Relaxed surfaces of LiPaO3 (I41/amd)

Miller indices refer to the conventional cell with roughly a = 3.8 Å, c = 31.4 Å. A slab's termination, or an adsorbate's site, needn't be the most stable one. Unless it was free, the lattice is the bulk crystal's, which may come from another functional.

A (105) slab (16 Li, 48 O and 16 Pa atoms), relaxed in r2SCAN+rVV10:
80
Lattice="3.8007 0 0 -1.9003 18.2269 0 0 0 28.264" pbc="T T F"
O 1.9 8.143 7.356
Li 0 8.841 7.54
O 1.9 2.724 8.125
O 0 5.503 8.164
O 0 17.236 8.637
Pa 1.9 6.825 8.829
Pa 0 3.477 8.939
O 0 11.341 8.915
O 1.9 14.143 8.905
Li 1.9 17.732 8.913
O 0 7.931 9.335
Li 1.9 0.916 9.446
Pa 0 15.496 9.699
O 0 1.459 9.779
O 1.9 4.571 9.821
Pa 1.9 12.153 9.753
Li 0 9.658 10.193
O 1.9 16.369 10.292
O 1.9 10.224 10.648
O 0 13.286 10.614
O 1.9 6.813 11.014
O 0 3.625 11.324
Li 0 7.426 11.277
O 1.9 0.565 11.497
O 0 15.497 11.933
Pa 0 1.456 12.113
Pa 1.9 4.893 12.092
O 1.9 12.278 12.134
Li 1.9 15.95 12.223
O 0 9.125 12.277
O 0 5.88 12.686
Li 0 17.24 12.798
O 1.9 2.659 12.935
Pa 1.9 10.081 12.927
Pa 0 13.518 12.925
O 1.9 17.717 13.1
O 1.9 14.42 13.507
Li 0 7.598 13.646
O 0 11.285 13.739
O 1.9 8.17 13.961
O 1.9 4.806 14.303
O 0 1.691 14.525
Li 0 5.378 14.618
O 0 16.782 14.757
O 0 13.485 15.164
Pa 1.9 2.895 15.337
O 1.9 10.317 15.329
Pa 1.9 17.685 15.339
Li 1.9 13.963 15.466
O 0 7.096 15.578
O 0 3.851 15.987
Li 0 15.253 16.041
O 1.9 0.697 16.13
Pa 1.9 8.082 16.172
Pa 0 11.52 16.151
O 1.9 15.706 16.331
O 1.9 12.411 16.767
O 0 9.35 16.94
Li 0 5.55 16.987
O 1.9 6.163 17.25
O 1.9 2.752 17.616
O 1.9 17.917 17.65
O 0 14.834 17.972
Li 0 3.318 18.071
O 1.9 8.404 18.443
Pa 1.9 0.823 18.511
O 0 11.516 18.485
Pa 1.9 15.707 18.565
Li 1.9 12.06 18.818
O 0 5.045 18.929
O 0 1.634 19.349
Pa 0 9.498 19.325
Pa 1.9 6.151 19.436
Li 0 13.471 19.351
O 0 17.06 19.359
O 1.9 13.967 19.627
O 0 7.473 20.101
O 1.9 10.251 20.139
Li 0 4.135 20.724
O 1.9 4.832 20.908

A (001) slab (4 Li, 12 O and 4 Pa atoms), relaxed in r2SCAN+rVV10:
20
Lattice="3.8007 0 0 0 3.8007 0 0 0 29.6396" pbc="T T F"
Li 0 1.9 7.767
O 0 0 8.326
O 1.9 1.9 8.364
Pa 1.9 0 9.47
O 0 0 10.887
O 1.9 1.9 10.959
Pa 0 1.9 12.376
O 0 0 13.442
O 1.9 1.9 13.553
Li 1.9 0 14.109
Li 1.9 1.9 15.53
O 1.9 0 16.087
O 0 1.9 16.197
Pa 0 0 17.264
O 1.9 0 18.681
O 0 1.9 18.752
Pa 1.9 1.9 20.17
O 1.9 0 21.276
O 0 1.9 21.314
Li 0 0 21.872

A (107) slab (16 Li, 48 O and 16 Pa atoms), relaxed in r2SCAN+rVV10:
80
Lattice="3.8007 0 0 -1.9003 20.4668 0 0 0 26.8408" pbc="T T F"
O 0 10.319 7.612
O 1.9 13.062 8.045
O 0 16.125 8.284
O 0 19.767 8.394
Pa 1.9 10.956 8.522
O 1.9 4.806 8.574
Li 0 8.48 8.574
Li 1.9 16.567 8.616
O 0 2.025 8.849
Li 0 5.451 8.955
O 1.9 8.855 9.015
Pa 0 14.246 9.067
Pa 1.9 20.379 9.317
Li 0 17.793 9.448
O 0 11.923 9.581
Pa 1.9 3.207 9.74
O 1.9 15.01 9.799
O 1.9 18.273 9.841
O 1.9 0.851 10.368
O 0 4.175 10.437
O 0 7.463 10.375
O 1.9 10.61 10.855
Pa 1.9 8.291 11.238
O 0 13.841 11.263
O 0 17.134 11.399
Li 0 5.754 11.511
Li 1.9 14.227 11.618
O 1.9 20.153 11.713
O 1.9 2.847 11.916
O 1.9 6.262 11.945
Pa 0 11.7 11.859
Li 0 3.394 12.246
O 0 9.329 12.247
Pa 1.9 17.909 12.156
Li 0 15.392 12.412
O 1.9 12.482 12.587
Pa 1.9 0.804 12.689
O 1.9 15.809 12.796
O 0 18.955 13.164
O 0 1.661 13.43
O 0 4.955 13.411
O 1.9 8.127 13.677
O 0 11.273 14.044
Pa 1.9 5.811 14.152
O 0 14.601 14.254
Li 1.9 11.69 14.429
Li 0 3.221 14.595
O 1.9 17.754 14.594
Pa 0 9.173 14.685
O 1.9 0.353 14.896
O 1.9 3.768 14.925
Pa 1.9 15.382 14.982
O 0 6.929 15.127
Li 0 12.856 15.223
Li 0 0.862 15.329
O 1.9 9.948 15.442
O 1.9 13.241 15.578
Pa 0 18.791 15.603
O 0 16.472 15.986
O 0 2.44 16.404
O 1.9 5.764 16.473
O 1.9 19.619 16.465
O 0 8.809 17
O 0 12.072 17.042
Pa 1.9 3.408 17.1
O 1.9 15.159 17.26
Li 1.9 9.289 17.393
Pa 0 6.703 17.524
Pa 1.9 12.836 17.774
O 0 18.227 17.826
Li 0 1.164 17.886
O 0 4.59 17.992
Li 0 10.515 18.225
O 1.9 1.809 18.267
Pa 0 16.126 18.319
Li 1.9 18.602 18.266
O 1.9 7.315 18.446
O 1.9 10.957 18.556
O 0 14.02 18.796
O 1.9 16.763 19.229
